Relaxed structures from a DFT study of the aqueous equilibrium [NbO(OH)3(H2O)2] + NH2OH ⇌ [NbO(NH2OH)(OH)3(H2O)] + H2O; ligand, in any protonation state: hydroxylamine

They can include metastable forms and fragments. Learned potentials proposed many of the starting structures.

A dissolved species (8 H, 1 N, 1 Nb and 6 O atoms, singlet), relaxed in B3LYP-D4 in a continuum of water:
16
pbc="F F F"
Nb 0.483 -0.708 0.775
N 0.941 0.372 -2.075
O 1.179 0.656 -0.739
H 0.522 1.184 -2.551
H 0.279 -0.442 -2.116
O 1.829 -1.816 0.839
O -1.497 0.833 0.617
O -0.724 -1.555 2.078
O -0.505 -1.447 -0.823
O 1.137 0.752 1.93
H 1.816 0.126 -2.563
H 0.671 1.6 1.97
H -1.37 1.524 -0.053
H -1.428 -1.172 -0.935
H -1.71 1.314 1.434
H -1.624 -1.221 2.21

A dissolved species (6 H, 1 N, 1 Nb and 5 O atoms, singlet), relaxed in B3LYP-D4 in a continuum of water:
13
pbc="F F F"
Nb 0.69 0.447 -0.653
N -1.159 -0.112 1.753
O -0.974 0.721 0.66
H -0.874 0.356 2.627
H -0.566 -0.966 1.603
O 1.972 1.377 0.07
O 0.557 -1.323 0.279
O -0.384 1.71 -1.693
O 1.618 -0.384 -2.162
H -2.15 -0.38 1.835
H -1.29 1.503 -1.972
H 1.198 -1.088 -2.68
H 1.362 -1.861 0.333

A dissolved species (4 H, 1 N, 1 Nb and 4 O atoms, singlet), relaxed in B3LYP-D4 in a continuum of water:
10
pbc="F F F"
Nb -0.293 -0.361 -0.259
N 0.747 1.422 0.488
O 1.363 0.73 -0.587
H 1.354 1.424 1.314
H 0.507 2.381 0.211
O -0.771 -1.049 1.486
O -1.627 0.372 -1.084
O 0.321 -1.899 -1.264
H -1.654 -0.931 1.872
H 0.053 -2.089 -2.177

A dissolved species (8 H, 1 N, 1 Nb and 6 O atoms, singlet), relaxed in B3LYP-D4 in a continuum of water:
16
pbc="F F F"
Nb 0.074 -0.305 -0.666
N -1.62 1.091 -0.584
O -1.78 -0.076 0.157
H -1.606 1.925 0.013
H -2.325 1.175 -1.325
O 1.88 -1.107 -0.301
O 0.468 0.879 1.463
O -0.422 -1.096 -2.143
O -0.265 -2.104 0.696
O 1.159 1.227 -1.363
H 2.618 -0.646 -0.726
H 0.098 0.46 2.256
H 1.405 1.031 1.666
H 0.553 -2.448 1.092
H -0.91 -2.018 1.418
H 0.674 2.012 -1.653

A dissolved species (8 H, 1 N, 1 Nb and 6 O atoms, singlet), relaxed in B3LYP-D4 in a continuum of water:
16
pbc="F F F"
Nb -0.168 -0.46 0.498
N 0.446 -1.726 -1.202
O 1.458 -0.962 -0.628
H 0.635 -2.731 -1.124
H 0.266 -1.454 -2.174
O -0.956 1.062 1.549
O 1.582 0.794 1.249
O -0.043 -1.709 1.711
O -0.132 1.201 -1.326
O -2 -0.782 -0.251
H -2.727 -0.395 0.258
H -0.815 1.887 -1.263
H 1.307 1.638 1.643
H -1.86 0.963 1.882
H 0.703 1.679 -1.453
H 2.305 0.994 0.631

A dissolved species (8 H, 1 N, 1 Nb and 6 O atoms, singlet), relaxed in B3LYP-D4 in a continuum of water:
16
pbc="F F F"
Nb 0.262 -0.764 0.686
N 0.42 1.583 0.373
O 1.248 2.007 -0.693
H -0.509 1.986 0.212
H 0.783 2.02 1.227
O -1.366 -0.355 -1.103
O -1.246 -0.123 1.765
O -0.215 -2.642 0.444
O 1.35 -0.562 -0.998
O 1.501 -0.88 1.899
H 1.504 1.134 -1.096
H -2.079 0.291 -0.974
H -0.973 -0.14 -1.964
H -2.046 0.287 1.404
H -0.871 -2.887 -0.228
H 2.237 -0.954 -0.954

A dissolved species with 12 outer waters (32 H, 1 N, 1 Nb and 18 O atoms, singlet), relaxed in B3LYP-D4 in a continuum of water:
52
pbc="F F F"
Nb 0.516 0.686 -0.932
N -1.442 1.668 -0.995
O -1.467 0.345 -0.572
H -1.803 2.289 -0.261
H -1.949 1.798 -1.877
O 2.47 0.21 -0.482
O 0.302 1.318 1.412
O 0.486 0.182 -2.611
O 0.432 -1.303 0.027
O 1.288 2.522 -1.094
H 3.117 0.843 -0.851
H -0.409 0.808 1.88
H 1.153 1.088 1.861
H 1.15 -1.953 -0.133
H -0.379 -1.746 0.405
H 0.694 3.305 -1.103
O -1.791 -0.004 2.532
H -1.86 -0.873 2.064
H -1.802 -0.206 3.48
O 2.802 0.548 2.162
H 2.792 0.329 1.19
H 2.816 -0.307 2.617
O -2.91 -1.853 -1.425
H -2.434 -1.001 -1.313
H -2.289 -2.435 -1.925
O -1.185 -3.619 -2.688
H -1.024 -4.326 -2.045
H -0.293 -3.22 -2.857
O -0.623 3.874 1.731
H -0.162 2.999 1.681
H -0.242 4.337 2.492
O -3.031 2.409 1.642
H -2.685 1.544 1.946
H -2.286 3.026 1.791
O 1.218 -2.418 -3.206
H 1.831 -2.576 -2.458
H 0.956 -1.476 -3.086
O 2.768 -2.404 -0.844
H 2.887 -1.421 -0.727
H 3.479 -2.835 -0.348
O -0.427 4.711 -0.873
H -0.503 4.554 0.098
H 0.027 5.562 -0.958
O -1.8 -2.296 1.044
H -2.356 -2.277 0.227
H -1.821 -3.218 1.396
O 3.92 2.556 -1.425
H 4.11 2.535 -2.374
H 2.935 2.697 -1.362
O -1.83 -4.865 2.022
H -2.393 -4.955 2.807
H -0.953 -5.156 2.318

A dissolved species with 12 outer waters (32 H, 1 N, 1 Nb and 18 O atoms, singlet), relaxed in B3LYP-D4 in a continuum of water:
52
pbc="F F F"
Nb 1.061 0.142 -0.815
N -0.503 1.615 -1.22
O -0.877 0.581 -0.362
H -0.507 2.524 -0.729
H -1.09 1.605 -2.072
O 2.75 -0.698 -0.161
O 1.292 1.487 1.131
O 0.687 -0.88 -2.215
O 0.387 -1.414 0.655
O 2.326 1.487 -1.636
H 3.56 -0.171 -0.216
H 0.84 1.149 1.95
H 2.234 1.669 1.396
H 1.05 -2.111 0.781
H -0.478 -1.867 0.408
H 1.919 2.258 -2.058
O -1.893 -1.516 -2.656
H -1.98 -2.183 -3.354
H -0.919 -1.332 -2.581
O -3.699 -1.636 1.699
H -3.684 -2.18 2.501
H -3.071 -2.077 1.076
O -2.339 0.753 1.909
H -2.891 -0.066 1.906
H -1.847 0.734 1.053
O -0.207 3.851 0.738
H -1.007 3.744 1.302
H 0.387 3.117 1.002
O 1.311 -3.569 -2.124
H 1.102 -2.604 -2.155
H 2.185 -3.616 -1.707
O -2.544 3.46 2.238
H -2.588 2.475 2.199
H -2.433 3.67 3.178
O 3.854 2.024 1.811
H 4.249 1.26 2.257
H 4.288 2.057 0.92
O 4.742 2.193 -0.755
H 3.867 1.917 -1.149
H 5.383 1.535 -1.063
O -1.855 -2.589 -0.099
H -1.99 -2.218 -1.003
H -1.518 -3.507 -0.257
O -0.627 -4.935 -0.74
H -0.214 -5.389 0.011
H 0.118 -4.482 -1.211
O -2.408 1.107 -3.392
H -2.348 0.147 -3.175
H -3.286 1.378 -3.085
O -0.037 0.689 3.351
H -0.933 0.636 2.928
H 0.183 -0.224 3.589

A dissolved species with 12 outer waters (32 H, 1 N, 1 Nb and 18 O atoms, singlet), relaxed in B3LYP-D4 in a continuum of water:
52
pbc="F F F"
Nb -0.04 -1.149 1.285
N -0.72 0.123 -1.518
O 0.296 -0.023 -0.583
H -1.244 1.008 -1.322
H -1.365 -0.684 -1.463
O 1.43 -2.097 1.192
O -2.069 0.276 1.28
O -0.801 -1.84 2.931
O -1.221 -2.208 0.078
O 0.686 0.525 2.093
H -0.323 0.156 -2.468
H 0.216 1.368 2.009
H -2.808 -0.186 0.815
H -2.19 -2.064 0.103
H -1.995 1.149 0.821
H -1.538 -1.364 3.376
O -1.81 2.426 -0.343
H -1.121 3.085 -0.055
H -2.6 2.936 -0.579
O -1.23 -3.147 -2.507
H -1.102 -2.9 -1.56
H -0.468 -2.746 -2.987
O 3.319 1.054 1.631
H 3.642 0.229 1.193
H 2.386 0.84 1.888
O 2.497 -0.789 -2.032
H 2.823 0.049 -2.395
H 1.742 -0.529 -1.447
O -3.464 -1.595 -2.794
H -2.642 -2.153 -2.782
H -3.219 -0.79 -3.275
O -3.845 -1.244 -0.13
H -4.681 -1.645 0.15
H -3.803 -1.325 -1.119
O 0.211 3.978 0.511
H 0.313 4.846 0.092
H 0.938 3.413 0.132
O -2.849 -0.149 3.884
H -2.486 0.491 4.515
H -2.645 0.222 2.995
O 0.89 -2.037 -3.91
H 0.585 -1.341 -4.511
H 1.508 -1.582 -3.288
O 1.981 2.227 -0.532
H 2.597 1.941 0.18
H 1.353 1.472 -0.587
O 4.807 1.783 3.819
H 4.277 1.531 3.022
H 5.08 2.697 3.653
O 3.935 -1.349 0.358
H 3.653 -1.151 -0.56
H 3.114 -1.737 0.74

A dissolved species with 12 outer waters (32 H, 1 N, 1 Nb and 18 O atoms, singlet), relaxed in B3LYP-D4 in a continuum of water:
52
pbc="F F F"
Nb 0.615 -0.069 0.294
N 0.938 1.678 -2.256
O 1.002 1.746 -0.866
H 0.471 2.515 -2.634
H 0.387 0.832 -2.514
O 2.079 -0.942 -0.161
O -1.477 1.006 0.665
O -0.266 -1.385 1.428
O -0.383 -0.53 -1.424
O 1.222 1.121 1.713
H 1.915 1.615 -2.651
H 0.662 1.819 2.148
H -1.567 1.929 0.358
H -1.3 -0.221 -1.472
H -2.278 0.493 0.408
H -0.219 -2.364 1.268
O 3.699 2.25 1.411
H 2.792 1.87 1.537
H 3.546 3.146 1.075
O -0.309 -4.027 0.836
H -1.125 -3.905 0.304
H 0.424 -3.993 0.177
O -0.523 -2.876 -2.618
H -0.62 -2.786 -3.577
H -0.424 -1.947 -2.257
O 1.7 -3.591 -1.063
H 1.024 -3.439 -1.759
H 1.924 -2.684 -0.757
O -0.729 3.599 0.101
H -0.014 3.048 -0.31
H -0.948 4.291 -0.538
O 3.616 1.561 -2.959
H 3.973 1.159 -2.12
H 3.857 0.939 -3.662
O -2.519 -3.238 -0.77
H -1.927 -3.176 -1.559
H -3.207 -3.878 -1.01
O -3.487 -0.784 0.121
H -3.17 -1.644 -0.248
H -4.31 -0.582 -0.347
O -0.316 3.06 2.842
H -1.08 2.539 3.188
H -0.6 3.407 1.972
O 4.41 0.468 -0.609
H 3.642 -0.134 -0.474
H 4.266 1.16 0.08
O -2.323 1.503 3.952
H -3.203 1.907 3.919
H -2.435 0.611 3.533
O -2.566 -1.004 2.831
H -3.155 -0.925 2.056
H -1.684 -1.145 2.401

A dissolved species (7 H, 1 Nb and 6 O atoms, singlet), relaxed in B3LYP-D4 in a continuum of water:
14
pbc="F F F"
Nb -0.099 -0.38 -0.838
O -1 -0.515 -2.318
O -1.377 1.339 0.014
O -1.25 -1.325 0.47
O 1.036 -0.153 1.33
O 1.21 -1.793 -1.158
O 1.05 1.177 -1.215
H -2.016 -1.784 0.095
H 1.452 0.69 1.57
H 1.439 1.743 -0.532
H -1.854 1.152 0.84
H 0.495 -0.403 2.096
H 1.879 -1.959 -0.475
H -0.965 2.212 0.12

A dissolved species (5 H, 1 Nb and 5 O atoms, singlet), relaxed in B3LYP-D4 in a continuum of water:
11
pbc="F F F"
Nb -0.364 0.52 0.045
O -1.24 2.013 0.071
O 0.831 -1.647 0.046
O -1.612 -0.701 -0.798
O -0.01 0.191 1.923
O 1.197 0.969 -1.016
H 0.963 -2.045 -0.83
H 1.713 -1.631 0.451
H -2.469 -0.374 -1.112
H -0.301 0.835 2.588
H 1.292 1.869 -1.367

A dissolved species (5 H, 1 Nb and 5 O atoms, singlet), relaxed in B3LYP-D4 in a continuum of water:
11
pbc="F F F"
Nb -0.423 0.647 0.017
O -1.221 2.184 0.062
O 0.638 -1.593 -0.032
O -1.726 -0.368 -1.005
O -0.207 0.196 1.886
O 1.238 1.055 -0.891
H 1.369 -1.704 0.597
H 0.997 -1.874 -0.89
H -1.577 -1.32 -1.128
H -0.499 0.815 2.574
H 1.412 1.962 -1.189

A dissolved species with 12 outer waters (31 H, 1 Nb and 18 O atoms, singlet), relaxed in B3LYP-D4 in a continuum of water:
50
pbc="F F F"
Nb 1.012 -1.145 -0.872
O 0.32 -1.307 -2.472
O -0.324 0.6 -0.323
O -0.399 -2.061 0.249
O 1.794 -0.65 1.346
O 2.248 -2.618 -0.832
O 2.297 0.306 -1.263
H -1.225 -2.336 -0.224
H 1.658 0.277 1.65
H 2.906 0.703 -0.597
H -0.795 0.48 0.537
H 1.438 -1.246 2.034
H 2.63 -3.002 -0.002
H 0.026 1.535 -0.321
O -2.821 -2.595 -0.979
H -2.691 -2.176 -1.862
H -3.346 -1.929 -0.485
O -1.684 -0.306 1.838
H -1.411 -0.238 2.764
H -1.212 -1.093 1.459
O 3.11 -3.792 1.492
H 2.289 -3.572 1.993
H 3.814 -3.294 1.935
O -2.767 1.122 -1.612
H -1.872 0.901 -1.274
H -3.358 0.687 -0.957
O -4.002 -0.412 0.387
H -4.85 -0.343 0.848
H -3.303 -0.328 1.077
O 4 1.643 0.49
H 3.277 1.86 1.122
H 4.583 1.04 0.975
O 1.713 2.557 -2.624
H 2.553 2.984 -2.848
H 1.964 1.691 -2.203
O -2.201 3.781 -0.979
H -2.527 2.873 -1.192
H -2.747 4.078 -0.235
O 0.709 -2.955 2.519
H 0.152 -2.794 1.714
H 0.111 -3.244 3.223
O -2.295 -1.137 -3.319
H -1.33 -1.188 -3.126
H -2.569 -0.302 -2.885
O 1.655 2.06 1.891
H 1.151 2.565 1.213
H 1.524 2.52 2.733
O 0.403 3.168 -0.313
H -0.506 3.493 -0.524
H 0.899 3.14 -1.169

A dissolved species with 12 outer waters (31 H, 1 Nb and 18 O atoms, singlet), relaxed in B3LYP-D4 in a continuum of water:
50
pbc="F F F"
Nb 0.233 -1.132 -0.382
O -0.306 -1.282 -2.059
O -0.806 0.839 -0.094
O -1.367 -1.689 0.657
O 0.911 -0.553 1.898
O 1.158 -2.796 -0.194
O 1.793 0.051 -0.666
H -1.942 -2.368 0.22
H 1.305 0.349 1.89
H 2.098 0.695 0.005
H -1.519 0.893 0.579
H 0.219 -0.527 2.612
H 1.384 -3.315 0.622
H -0.348 1.725 -0.144
O 0.437 3.176 -0.344
H -0.15 3.949 -0.17
H 0.569 3.127 -1.329
O 1.778 -4.222 2.024
H 2.436 -4.908 1.836
H 2.266 -3.52 2.524
O -0.936 -0.39 3.883
H -1.685 -0.059 3.335
H -0.708 0.342 4.476
O -2.088 -3.037 -3.117
H -2.714 -2.538 -3.664
H -1.427 -2.368 -2.809
O 2.861 -2.016 3.214
H 3.729 -1.791 2.845
H 2.22 -1.447 2.726
O -2.952 -3.576 -0.569
H -2.744 -3.419 -1.524
H -3.893 -3.364 -0.477
O 2.066 1.904 1.407
H 2.869 2.365 1.689
H 1.554 2.531 0.84
O -2.661 0.249 1.865
H -3.626 0.242 1.783
H -2.33 -0.594 1.437
O -1.257 0.874 -3.501
H -0.936 0.096 -2.984
H -2.097 1.114 -3.082
O 2.755 0.932 -3.014
H 3.658 1.241 -2.848
H 2.444 0.563 -2.144
O 0.71 2.8 -3.017
H -0.032 2.176 -3.202
H 1.509 2.225 -3.074
O -1.224 5.297 0.252
H -2.153 5.072 0.084
H -1.062 6.08 -0.297

A dissolved species with 12 outer waters (27 H, 1 Nb and 16 O atoms, singlet), relaxed in B3LYP-D4 in a continuum of water:
44
pbc="F F F"
Nb 0.266 0.255 -1.478
O 1.876 1.15 -1.9
O 0.158 -1.393 -2.43
O 0.262 -0.1 0.247
O -1.235 1.366 -1.875
H 2.498 1.441 -1.155
H 0.15 -2.258 -1.901
H -1.887 1.596 -1.154
O 1.074 2.062 1.826
H 0.295 2.67 1.84
H 0.759 1.275 1.332
O 1.811 -2.241 1.035
H 1.228 -1.467 0.859
H 1.555 -2.556 1.916
O -2.196 -0.605 1.349
H -2.182 -0.627 2.318
H -1.261 -0.45 1.074
O -2.36 -3.147 0.197
H -2.361 -2.275 0.657
H -2.61 -3.791 0.876
O -2.152 1.13 -4.554
H -1.882 1.281 -3.625
H -1.842 0.215 -4.734
O -1.2 3.611 1.661
H -1.627 3.819 2.506
H -1.834 3.017 1.195
O 3.944 -0.403 1.612
H 3.573 0.012 2.426
H 3.289 -1.095 1.378
O 0.14 -3.528 -0.896
H 0.775 -3.234 -0.207
H -0.748 -3.446 -0.467
O 3.338 1.882 0.159
H 3.633 1.043 0.592
H 2.596 2.174 0.733
O 2.763 1.013 3.708
H 2.271 0.492 4.36
H 2.073 1.433 3.138
O -2.814 1.841 0.25
H -2.757 0.963 0.704
H -3.758 2.022 0.127
O -1.125 -1.483 -4.879
H -1.828 -2.148 -4.815
H -0.668 -1.515 -4.006

A dissolved species with 12 outer waters (27 H, 1 Nb and 16 O atoms, singlet), relaxed in B3LYP-D4 in a continuum of water:
44
pbc="F F F"
Nb -0.668 -0.285 -1.167
O 0.866 0.507 -2.017
O -1.048 -2.109 -1.557
O -0.045 -0.436 0.489
O -2.132 0.938 -0.846
H 1.23 1.308 -1.53
H -0.796 -2.815 -0.889
H -1.891 1.719 -0.278
O 2.704 1.743 1.73
H 1.839 1.719 2.194
H 2.856 0.803 1.5
O -0.295 -3.945 0.228
H 0.686 -3.881 0.122
H -0.476 -3.509 1.085
O 1.535 2.685 -0.615
H 0.643 2.919 -0.281
H 2.021 2.389 0.193
O -0.576 -2.194 2.534
H -0.386 -1.539 1.82
H 0.293 -2.404 2.91
O -3.648 1.616 -3.014
H -3.481 2.537 -3.267
H -3.21 1.507 -2.136
O 2.406 -3.557 -0.167
H 3 -4.18 0.278
H 2.556 -2.693 0.285
O 0.762 0.531 -4.744
H 0.802 1.433 -5.098
H 0.982 0.619 -3.785
O 2.548 -1.083 1.122
H 1.611 -0.859 0.902
H 2.519 -1.366 2.049
O -1.567 -0.157 -3.42
H -2.294 0.503 -3.499
H -0.873 0.112 -4.066
O 0.011 1.44 2.489
H -0.454 1.014 3.246
H 0.001 0.744 1.79
O -1.263 -0.17 4.373
H -1.133 -0.951 3.787
H -2.224 -0.057 4.431
O -1.081 3.007 0.573
H -0.785 2.577 1.415
H -1.543 3.82 0.829

A dissolved species (8 H, 1 N, 1 Nb and 6 O atoms, singlet), relaxed in B3LYP-D4 in a continuum of water:
16
pbc="F F F"
Nb -0.64 0.872 -0.387
N 2.028 0.05 0.934
O 0.755 0.521 1.216
H 2.044 -0.21 -0.087
H 2.247 -0.775 1.512
O -1.127 -1.548 0.082
O -1.841 1.053 1.165
O 0.845 -0.098 -1.364
O -0.328 2.542 -0.778
O -1.983 0.499 -1.778
H 2.739 0.773 1.116
H -0.511 -2.139 -0.38
H -1.06 -1.797 1.017
H -2.02 0.319 1.772
H 1.168 0.345 -2.164
H -2.317 -0.406 -1.875

A dissolved species (8 H, 1 N, 1 Nb and 6 O atoms, singlet), relaxed in B3LYP-D4 in a continuum of water:
16
pbc="F F F"
Nb 0.544 -0.914 0.292
N -1.692 1.04 1.146
O -1.474 -0.162 0.491
H -2.27 1.671 0.571
H -2.175 0.889 2.045
O 0.293 0.33 -1.866
O 0.94 0.958 0.948
O 2.313 -1.125 -0.552
O 0.721 -1.769 1.799
O -0.421 -2.256 -0.783
H -0.756 1.481 1.323
H -0.466 0.934 -1.875
H 1.054 0.876 -2.119
H 1.164 1.621 0.276
H 3.019 -1.559 -0.05
H -0.795 -2.016 -1.645

A dissolved species (8 H, 1 N, 1 Nb and 6 O atoms, singlet), relaxed in B3LYP-D4 in a continuum of water:
16
pbc="F F F"
Nb -0.934 0.087 -0.204
N 1.067 1.34 -0.505
O 1.871 0.931 -1.597
H 0.841 2.328 -0.661
H 1.655 1.304 0.335
O 0.608 -1.045 1.332
O 0.121 -1.028 -1.497
O -2.174 -1.312 0.366
O -1.002 1.278 1.356
O -1.826 1.036 -1.352
H 1.427 0.085 -1.863
H -0.407 1.218 2.119
H 0.882 -1.953 1.126
H 0.58 -1.824 -1.188
H -3.055 -1.383 -0.033
H 0.347 -1.064 2.267

A dissolved species (6 H, 1 N, 1 Nb and 5 O atoms, singlet), relaxed in B3LYP-D4 in a continuum of water:
13
pbc="F F F"
Nb 0.138 -0.127 0.076
N 1.384 -0.163 -1.707
O 0.672 -1.339 -1.443
H 1.088 0.27 -2.589
H 2.398 -0.32 -1.683
O -0.42 1.643 -0.613
O 1.504 -0.173 1.166
O -1.143 -1.586 0.476
O -1.174 0.655 1.793
H -1.099 2.136 -0.126
H -1.135 -2.368 -0.097
H -0.807 1.398 2.301
H -1.405 -0.026 2.447

A dissolved species (8 H, 1 N, 1 Nb and 6 O atoms, singlet), relaxed in B3LYP-D4 in a continuum of water:
16
pbc="F F F"
Nb 1.016 -0.195 -0.517
N -1.222 -1.364 1.217
O -0.357 -1.52 0.114
H -2.154 -1.141 0.852
H -1.29 -2.28 1.671
O -1.021 1.211 -0.766
O 0.611 -0.377 -2.422
O 2.464 -1.146 -0.352
O 1.836 1.592 -0.51
O 0.598 0.355 1.611
H -1.461 1.46 0.062
H -1.717 0.806 -1.308
H 1.21 -0.887 -2.988
H 1.289 2.369 -0.322
H -0.251 -0.171 1.822
H 0.448 1.287 1.836

A dissolved species (8 H, 1 N, 1 Nb and 6 O atoms, singlet), relaxed in B3LYP-D4 in a continuum of water:
16
pbc="F F F"
Nb 0.152 0.053 -0.998
N -1.126 -1.09 0.634
O -2.294 -0.414 1.065
H -1.431 -1.998 0.267
H -0.562 -1.288 1.468
O 1.323 0.748 1.033
O -1.098 1.472 -0.307
O 1.399 1.238 -1.918
O -0.81 -0.566 -2.303
O 1.345 -1.46 -0.563
H 2.063 1.737 -1.417
H 1.279 -2.249 -1.123
H -0.768 2.147 0.305
H -2.161 0.482 0.659
H 1.879 0.061 1.434
H 0.81 1.127 1.765

A dissolved species with 12 outer waters (32 H, 1 N, 1 Nb and 18 O atoms, singlet), relaxed in B3LYP-D4 in a continuum of water:
52
pbc="F F F"
Nb 1.221 -0.474 -0.059
N -1.034 1.104 1.375
O -0.664 -0.157 0.922
H -1.836 1.448 0.813
H -1.216 1.071 2.406
O -0.095 0.705 -1.822
O 1.512 1.394 0.607
O 2.558 -0.281 -1.484
O 2.072 -1.367 1.17
O 0.276 -2.057 -0.856
H -0.217 1.732 1.221
H -0.917 1.184 -1.562
H 0.447 1.299 -2.378
H 1.584 2.193 0.033
H 3.272 -0.964 -1.561
H -0.365 -1.932 -1.593
O 2.1 -3.98 -1.548
H 1.827 -4.359 -2.397
H 1.408 -3.303 -1.333
O -1.48 -1.446 -2.968
H -1.004 -0.602 -2.818
H -2.325 -1.318 -2.482
O 4.312 -2.37 -1.656
H 3.57 -3.028 -1.677
H 4.747 -2.45 -2.518
O 2.14 1.841 -3.038
H 2.52 1.833 -3.928
H 2.457 1.019 -2.575
O -3.67 -0.894 -1.331
H -3.428 -1.339 -0.471
H -4.612 -1.067 -1.476
O 1.876 1.557 3.305
H 2.147 2.457 3.539
H 1.8 1.559 2.315
O 1.85 3.624 -0.993
H 1.987 3.116 -1.827
H 1.026 4.114 -1.131
O -0.71 0.909 4.141
H 0.224 1.165 3.955
H -1.075 1.626 4.705
O -2.753 -1.893 0.986
H -2.001 -1.249 1.017
H -2.295 -2.754 0.853
O -0.986 -4.015 0.552
H -0.463 -3.347 0.037
H -1.213 -4.703 -0.091
O -1.823 2.899 5.78
H -1.328 3.733 5.744
H -2.716 3.138 5.486
O -2.555 1.573 -0.951
H -3.077 2.309 -1.301
H -3.076 0.751 -1.135

A dissolved species with 12 outer waters (32 H, 1 N, 1 Nb and 18 O atoms, singlet), relaxed in B3LYP-D4 in a continuum of water:
52
pbc="F F F"
Nb 1.081 -0.675 0.569
N -1.035 1.598 0.412
O -0.843 0.24 0.594
H -1.434 1.754 -0.531
H -1.66 1.953 1.171
O 1.02 0.056 -1.782
O 1.616 1.273 0.748
O 2.899 -1.224 0.024
O 1.149 -1.135 2.271
O 0.073 -2.147 -0.209
H -0.102 2.056 0.483
H 0.109 0.347 -2.046
H 1.594 0.851 -1.885
H 2.105 1.682 0.008
H 3.452 -1.534 0.772
H -0.668 -2.067 -0.849
O -0.237 0.704 3.964
H 0.394 1.438 3.765
H 0.12 -0.035 3.426
O 2.946 2.004 -1.652
H 3.092 2.736 -2.269
H 3.615 1.305 -1.871
O 3.796 -2.044 2.646
H 4.327 -1.364 3.088
H 2.868 -1.738 2.743
O -2.41 1.895 2.842
H -2.497 2.739 3.31
H -1.666 1.413 3.298
O -3.606 -3.578 -3.286
H -3.16 -4.44 -3.305
H -3.654 -3.309 -4.217
O 4.397 -0.262 -2.04
H 3.93 -0.633 -1.248
H 3.885 -0.651 -2.781
O -2.284 -1.736 -1.694
H -2.795 -1.653 -0.855
H -2.755 -2.392 -2.257
O 1.564 2.61 3.075
H 1.146 3.468 2.907
H 1.617 2.168 2.184
O 2.392 -1.435 -3.686
H 2.187 -1.067 -4.558
H 1.795 -0.958 -3.062
O -1.55 0.786 -2.298
H -1.809 1.081 -3.183
H -1.928 -0.126 -2.187
O -3.091 -1.276 0.883
H -3.776 -0.698 1.284
H -2.283 -0.709 0.861
O -4.733 0.536 2.242
H -5.255 1.125 1.678
H -3.941 1.066 2.502

A dissolved species with 12 outer waters (32 H, 1 N, 1 Nb and 18 O atoms, singlet), relaxed in B3LYP-D4 in a continuum of water:
52
pbc="F F F"
Nb 1.858 -0.837 -1.062
N 0.169 -1.675 0.409
O -0.726 -0.682 0.877
H -0.397 -2.403 -0.039
H 0.6 -2.095 1.239
O 2.564 0.012 0.994
O 0.557 0.665 -0.837
O 3.273 0.189 -1.891
O 1.132 -1.652 -2.431
O 2.817 -2.404 -0.266
H 3.827 0.79 -1.367
H 2.93 -3.128 -0.902
H 0.859 1.611 -0.788
H -0.424 0.116 0.34
H 2.638 -0.574 1.794
H 2.067 0.801 1.334
O -0.323 3.482 -3.319
H -0.862 2.673 -3.17
H -0.964 4.208 -3.364
O -3.094 -1.12 -2.458
H -3.306 -1.019 -1.505
H -2.445 -1.862 -2.495
O 2.461 -3.837 2.02
H 1.604 -4.282 1.936
H 2.583 -3.349 1.165
O 1.197 1.973 2.313
H 0.455 2.45 1.878
H 0.756 1.322 2.898
O -1.511 1.129 -2.518
H -0.745 0.853 -1.953
H -2.074 0.322 -2.613
O -2.862 2.14 -0.311
H -3.171 1.279 0.043
H -2.409 1.882 -1.15
O 2.492 -1.405 3.303
H 2.404 -2.33 2.973
H 1.578 -1.106 3.502
O 1.075 3.316 -0.895
H 0.394 3.506 -0.211
H 0.617 3.473 -1.752
O -0.878 3.359 1.066
H -1.251 4.143 1.498
H -1.64 2.902 0.617
O -1.175 -3.11 -2.627
H -1.178 -3.723 -1.877
H -0.319 -2.622 -2.555
O -0.04 -0.241 3.529
H -0.74 -0.33 4.193
H -0.457 -0.427 2.659
O -3.414 -0.582 0.281
H -2.498 -0.778 0.582
H -4.004 -1.023 0.911

A dissolved species with 12 outer waters (32 H, 1 N, 1 Nb and 18 O atoms, singlet), relaxed in B3LYP-D4 in a continuum of water:
52
pbc="F F F"
Nb -0.351 0.254 -1.57
N -1.535 -0.21 0.444
O -2.378 0.846 0.889
H -2.142 -1.041 0.359
H -0.879 -0.4 1.208
O 0.875 1.596 0.016
O -1.604 1.782 -1.372
O 0.867 0.978 -2.854
O -1.348 -0.853 -2.507
O 0.869 -1.107 -0.729
H 1.749 1.389 -2.647
H 0.725 -1.996 -1.125
H -1.307 2.719 -1.494
H -2.309 1.477 0.117
H 1.764 1.186 0.153
H 0.488 1.747 0.924
O 3.197 0.144 -0.002
H 2.512 -0.52 -0.249
H 3.379 0.017 0.961
O 3.317 1.984 -2.16
H 3.432 1.391 -1.387
H 2.975 2.818 -1.774
O -3.732 -2.14 -2.457
H -2.862 -1.676 -2.556
H -3.638 -2.963 -2.96
O -0.84 4.375 -1.86
H 0.093 4.397 -1.542
H -1.313 5.009 -1.299
O -0.237 1.964 2.435
H 0.103 1.165 2.905
H -1.14 1.725 2.148
O 1.731 4.001 -0.952
H 1.403 3.183 -0.5
H 2.062 4.576 -0.245
O 3.559 -0.089 2.723
H 3.971 0.711 3.083
H 2.646 -0.099 3.098
O -0.2 -3.496 -1.799
H -0.607 -3.723 -0.933
H -0.785 -2.812 -2.175
O -1.293 -3.917 0.753
H -1.497 -4.813 1.058
H -2.166 -3.463 0.633
O 0.731 -2.272 1.753
H 0.877 -1.799 0.899
H -0.018 -2.875 1.553
O 0.91 -0.28 3.523
H 0.714 -0.569 4.427
H 0.732 -1.067 2.937
O -3.483 -2.43 0.222
H -4.337 -2.433 0.679
H -3.682 -2.389 -0.75
